Relaxed structures from a DFT study of gaseous BEtCl2; name: dichloro(ethyl)borane

They can include metastable forms and fragments. An ion may have rearranged or come apart. Learned potentials proposed many of the starting structures.

The cation of BEtCl2 (1 B, 2 C, 2 Cl and 5 H atoms, charge +1, doublet), relaxed in ωB97X-D3(BJ):
10
pbc="F F F"
B 0.926 0.639 -0.99
C -0.552 -0.08 1.029
C -0.274 -0.613 -0.331
H -1.271 -0.815 1.448
H 0.312 -0.085 1.694
H -1.057 0.886 1.033
H -1.067 -0.535 -1.074
H 0.319 -1.525 -0.4
Cl 0.15 1.917 -1.747
Cl 2.513 0.211 -0.662

The anion of BEtCl2 (1 B, 2 C, 2 Cl and 5 H atoms, charge -1, doublet), relaxed in ωB97X-D3(BJ):
10
pbc="F F F"
B 0.375 0.247 -1.453
C -0.436 -0.088 1.037
C 0.669 -0.352 0.002
H -0.2 -0.515 2.021
H -1.384 -0.518 0.699
H -0.591 0.988 1.162
H 0.824 -1.435 -0.09
H 1.614 0.068 0.371
Cl 0.259 2.123 -1.469
Cl -1.129 -0.518 -2.279
